Relaxed crystal structures

Ba6Lu2W3O18 (R-3m), relaxed in r2SCAN:
{"group": "R-3m", "cell": {"a": 5.856, "c": 42.672}, "sites": [["Ba", "6c", 0, 0, 0.0876], ["Ba", "6c", 0, 0, 0.1875], ["Ba", "6c", 0, 0, 0.3636], ["Lu", "6c", 0, 0, 0.2753], ["W", "3a", 0, 0, 0], ["W", "6c", 0, 0, 0.4486], ["O", "18h", 0.155, 0.845, 0.418], ["O", "18h", 0.1559, 0.8441, 0.9742], ["O", "18h", 0.1582, 0.8418, 0.5304]]}

Be4WO7 (P63mc), relaxed in r2SCAN:
{"group": "P6_3mc", "cell": {"a": 5.367, "c": 8.758}, "sites": [["W", "2b", "1/3", "2/3", 0.01], ["Be", "2a", 0, 0, 0.0728], ["Be", "6c", 0.1664, 0.8336, 0.3234], ["O", "2a", 0, 0, 0.3856], ["O", "6c", 0.4981, 0.5019, 0.3834], ["O", "6c", 0.1653, 0.8347, 0.1366]]}

Be4WO7 (P63mc), relaxed in PBEsol:
{"group": "P6_3mc", "cell": {"a": 5.371, "c": 8.762}, "sites": [["W", "2b", "1/3", "2/3", 0.01], ["Be", "2a", 0, 0, 0.073], ["Be", "6c", 0.1664, 0.8336, 0.3234], ["O", "2a", 0, 0, 0.3857], ["O", "6c", 0.4981, 0.5019, 0.3833], ["O", "6c", 0.1654, 0.8346, 0.1366]]}

WO3 (P4/ncc), relaxed in r2SCAN:
{"group": "P4/ncc", "origin": 2, "cell": {"a": 5.221, "c": 7.946}, "sites": [["W", "4c", 0.25, 0.25, 0.2859], ["O", "4c", 0.25, 0.25, 0.5048], ["O", "8f", 0.0442, 0.9558, 0.25]]}
